Relaxed surfaces of CaAlCu2 (R-3m)

Miller indices refer to the conventional cell with roughly a = 5.4 Å, c = 24.9 Å. A slab's termination, or an adsorbate's site, needn't be the most stable one. Unless it was free, the lattice is the bulk crystal's, which may come from another functional.

A (10-11) slab (18 Al, 18 Ca and 36 Cu atoms), relaxed in r2SCAN:
72
Lattice="8.7481 0 0 3.2801 10.199 0 0 0 28.6951" pbc="T T F"
Ca 3.289 10.197 7.712
Ca 5.114 1.169 7.909
Ca 7.248 6.096 8.016
Cu 7.688 2.906 8.205
Cu 9.417 8.463 8.222
Al 1.208 2.597 9.01
Al 2.707 7.395 8.999
Cu 5.036 8.18 9.525
Cu 2.599 0.595 9.564
Cu 3.527 3.092 9.632
Cu 4.354 5.652 9.571
Al 5.95 3.713 9.699
Al 7.497 8.826 9.671
Cu 8.44 4.304 10.192
Cu 9.246 6.872 10.172
Cu 10.201 9.452 10.249
Cu 7.708 1.689 10.27
Al 2.067 4.969 10.359
Al 3.822 10.021 10.732
Ca 4.897 1.226 11.398
Ca 6.514 6.35 11.394
Cu 4.294 4.251 11.739
Cu 6.002 9.326 11.741
Ca 3.26 7.316 12.027
Ca 1.658 2.353 12.075
Cu 9.366 5.425 12.439
Cu 7.682 0.347 12.535
Ca 7.14 3.335 12.708
Ca 8.797 8.417 12.679
Al 2.747 4.754 13.648
Al 4.38 9.833 13.576
Cu 3.5 0.269 13.97
Cu 4.33 2.842 13.969
Cu 5.159 5.372 13.983
Cu 5.98 7.926 13.98
Al 6.014 0.879 14.348
Al 7.654 5.979 14.348
Cu 8.528 1.489 14.726
Cu 9.328 4.032 14.715
Cu 10.149 6.586 14.712
Cu 10.978 9.115 14.726
Al 3.813 7.203 15.047
Al 2.18 2.125 15.119
Ca 6.511 3.541 16.016
Ca 8.168 8.622 15.987
Cu 4.346 1.411 16.161
Cu 5.942 6.532 16.256
Ca 4.903 9.604 16.62
Ca 3.3 4.642 16.669
Cu 9.307 2.632 16.954
Cu 11.014 7.706 16.957
Ca 7.131 0.533 17.297
Ca 8.794 5.607 17.301
Al 2.738 1.937 17.963
Al 4.493 6.989 18.336
Cu 4.32 0.07 18.425
Cu 5.107 2.505 18.447
Cu 6.062 5.085 18.524
Cu 6.868 7.653 18.503
Al 7.811 3.132 19.024
Al 9.358 8.245 18.996
Cu 0.681 1.164 19.131
Cu 2.207 6.306 19.124
Cu 3.033 8.866 19.063
Cu 1.524 3.777 19.17
Al 3.853 4.563 19.696
Al 5.352 9.361 19.685
Cu 5.891 3.495 20.473
Cu 7.621 9.052 20.49
Ca 8.06 5.862 20.679
Ca 6.914 0.589 20.786
Ca 3.271 1.76 20.983

A (10-11) slab (9 Al, 9 Ca and 18 Cu atoms), relaxed in r2SCAN with the first 14 atoms held:
36
Lattice="5.3567 0 0 -2.6784 8.328 0 0 0 28.3246" pbc="T T F"
Cu 0 2.82 11.698
Ca 2.678 0.861 12.068
Cu 2.678 7.231 12.439
Ca 0 5.798 12.709
Al 0 1.162 13.585
Cu 1.34 3.251 13.978
Cu 4.017 3.251 13.978
Al 2.678 5.456 14.348
Cu -1.34 7.661 14.717
Cu 1.34 7.661 14.717
Al 2.678 1.422 15.11
Ca 0 5.114 15.986
Cu 2.678 3.681 16.256
Ca 0 1.723 16.627
Ca 2.678 8.317 7.573
Ca 2.678 4.571 7.916
Cu 0 6.475 8.107
Al 2.678 0.382 9.071
Cu 1.309 2.364 9.519
Cu 4.047 2.364 9.519
Al 0 4.541 9.663
Cu -1.387 6.751 10.133
Cu 1.387 6.751 10.133
Al 0 0.517 10.585
Ca 2.678 4.274 11.38
Cu 0 8.108 16.967
Ca 2.678 6.641 17.283
Al 2.678 2.083 18.243
Cu 1.362 4.161 18.466
Cu 3.995 4.161 18.466
Al 0 6.434 18.978
Cu 1.286 0.196 19.099
Cu 4.071 0.196 19.099
Al 0 2.26 19.624
Cu 0 4.539 20.449
Ca 2.678 6.002 20.691

A (0001) slab (12 Al, 12 Ca and 24 Cu atoms), relaxed in r2SCAN:
48
Lattice="5.3567 0 0 0 9.2781 0 0 0 31.3863" pbc="T T F"
Al 0 9.277 7.926
Ca 2.678 1.767 7.992
Ca 0 6.046 8.07
Cu 0 1.703 9.627
Cu 1.41 8.375 9.646
Cu 3.946 8.375 9.646
Cu 1.351 3.908 9.714
Cu 4.006 3.908 9.714
Cu 2.678 6.105 9.702
Al 0 0.006 11.549
Ca 2.678 1.513 11.466
Ca 0 6.192 11.53
Al 0 3.115 11.672
Al 2.678 4.609 11.711
Al 2.678 7.685 11.678
Cu 0 1.513 13.595
Cu 1.335 3.85 13.649
Cu 4.022 3.85 13.649
Cu 2.678 6.166 13.632
Cu 1.312 8.527 13.585
Cu 4.045 8.527 13.585
Ca 2.678 1.55 15.014
Ca 0 6.182 15
Al 0 3.081 15.731
Al 2.678 7.743 15.655
Ca 2.678 4.643 16.387
Ca 0 9.275 16.372
Cu 1.343 6.975 17.738
Cu 4.013 6.975 17.738
Cu 2.678 0.034 17.792
Cu 1.366 2.298 17.801
Cu 3.99 2.298 17.801
Cu 0 4.658 17.754
Al 0 3.14 19.708
Al 0 6.215 19.675
Al 2.678 7.709 19.714
Al 2.678 1.54 19.837
Ca 0 0.034 19.92
Ca 2.678 4.633 19.856
Cu 1.268 2.449 21.74
Cu 4.089 2.449 21.74
Cu 0 4.72 21.685
Cu 1.327 6.916 21.672
Cu 4.03 6.916 21.672
Cu 2.678 9.122 21.76
Ca 2.678 4.779 23.316
Ca 0 9.058 23.395
Al 2.678 1.548 23.46

A (01-12) slab (9 Al, 9 Ca and 18 Cu atoms), relaxed in r2SCAN:
36
Lattice="5.3567 0 0 0 8.7481 0 0 0 26.6286" pbc="T T F"
Ca 0 5.367 7.378
Al 2.678 0.372 7.639
Cu 1.303 2.49 7.774
Cu 4.054 2.49 7.774
Cu 2.678 6.834 8.409
Al 2.678 4.376 8.86
Ca 0 8.677 8.949
Cu 2.678 1.833 9.799
Ca 0 3.259 10.181
Cu 1.299 6.031 10.383
Cu 4.058 6.031 10.383
Al 2.678 8.189 10.484
Cu 1.325 1.03 11.885
Cu 4.032 1.03 11.885
Al 0 7.614 11.883
Ca 2.678 3.899 12.079
Cu 0 5.229 12.584
Al 0 2.734 13.314
Ca 2.678 7.108 13.314
Cu 0 0.239 14.044
Ca 2.678 1.569 14.55
Cu 1.325 4.438 14.743
Cu 4.032 4.438 14.743
Al 0 6.602 14.745
Al 2.678 6.027 16.144
Cu 1.299 8.185 16.245
Cu 4.058 8.185 16.245
Ca 0 2.209 16.448
Cu 2.678 3.635 16.829
Ca 0 5.539 17.68
Al 2.678 1.092 17.769
Cu 2.678 7.382 18.219
Cu 1.303 2.978 18.854
Cu 4.054 2.978 18.854
Al 2.678 5.096 18.99
Ca 0 0.101 19.251

A (01-15) slab (24 Al, 24 Ca and 48 Cu atoms), relaxed in r2SCAN:
96
Lattice="10.7134 0 0 2.6784 11.2581 0 0 0 28.508" pbc="T T F"
Ca 2.681 11.081 7.614
Ca 10.757 5.594 8.09
Cu 6.644 8.182 8.144
Cu 9.427 8.171 8.144
Ca 5.314 5.603 8.152
Cu 4.102 8.334 8.183
Cu 11.965 8.316 8.177
Al 5.523 10.327 8.678
Al 10.562 10.309 8.701
Cu 2.517 1.491 9.073
Cu 8.195 1.482 9.078
Al 2.695 4.06 9.222
Al 8.018 4.066 9.208
Cu 2.674 6.579 9.446
Ca 5.357 2.184 9.462
Cu 8.032 6.574 9.466
Al 8.04 9.362 9.739
Ca 10.711 2.595 9.937
Al 2.665 9.089 9.993
Cu 3.992 11.112 10.59
Cu 12.085 11.121 10.593
Cu 6.643 11.138 10.707
Cu 9.423 11.145 10.703
Ca 5.431 8.028 10.817
Ca 10.631 7.973 10.818
Cu 4.082 5.047 11.104
Cu 6.619 5.023 11.089
Cu 1.309 5.076 11.127
Cu 9.402 5.057 11.119
Ca 2.733 2.428 11.87
Ca 7.98 2.436 11.884
Al 2.699 7.042 11.963
Al 8.008 6.955 12.033
Cu 8.026 9.475 12.272
Cu 2.691 9.516 12.392
Al 5.356 0.886 12.563
Al 10.716 0.881 12.59
Cu 10.714 3.434 12.906
Cu 5.352 3.456 12.904
Al 5.378 5.933 13.096
Al 10.692 5.914 13.104
Ca 10.729 10.543 13.219
Ca 5.345 10.57 13.262
Cu 4.024 7.906 13.941
Cu 6.7 7.913 13.946
Cu 9.354 7.898 13.941
Cu 12.061 7.892 13.939
Ca 2.675 4.914 14.199
Ca 8.038 4.859 14.309
Cu 1.36 1.874 14.567
Cu 4.013 1.859 14.562
Cu 6.689 1.867 14.567
Cu 9.366 1.88 14.569
Ca 8.047 10.46 15.246
Ca 2.663 10.487 15.289
Al 5.335 3.839 15.412
Al 10.735 3.858 15.404
Cu 5.361 6.316 15.604
Cu 10.713 6.339 15.602
Al 5.358 8.886 15.945
Al 10.711 8.891 15.917
Cu 8.022 0.256 16.116
Cu 2.687 0.297 16.236
Al 8.015 2.73 16.545
Al 2.705 2.817 16.475
Ca 2.734 7.336 16.624
Ca 7.98 7.344 16.638
Cu 1.311 4.716 17.389
Cu 4.095 4.749 17.419
Cu 6.632 4.725 17.404
Cu 9.404 4.696 17.381
Ca 5.283 1.744 17.691
Ca 10.795 1.799 17.69
Cu 3.969 9.885 17.805
Cu 6.749 9.892 17.801
Cu 9.4 9.918 17.918
Cu 12.02 9.909 17.915
Al 8.048 0.683 18.515
Ca 10.715 7.177 18.571
Al 2.673 0.41 18.768
Cu 2.681 3.198 19.042
Ca 5.356 7.588 19.046
Cu 8.039 3.194 19.062
Al 2.695 5.706 19.299
Al 8.019 5.713 19.286
Cu 2.519 8.29 19.43
Cu 8.197 8.281 19.435
Al 2.83 10.722 19.807
Al 7.869 10.703 19.83
Cu 6.611 1.438 20.325
Cu 9.462 1.456 20.331
Cu 1.287 1.601 20.364
Cu 4.07 1.59 20.364
Ca 5.399 4.169 20.356
Ca 10.67 4.178 20.418
Ca 10.71 9.949 20.894
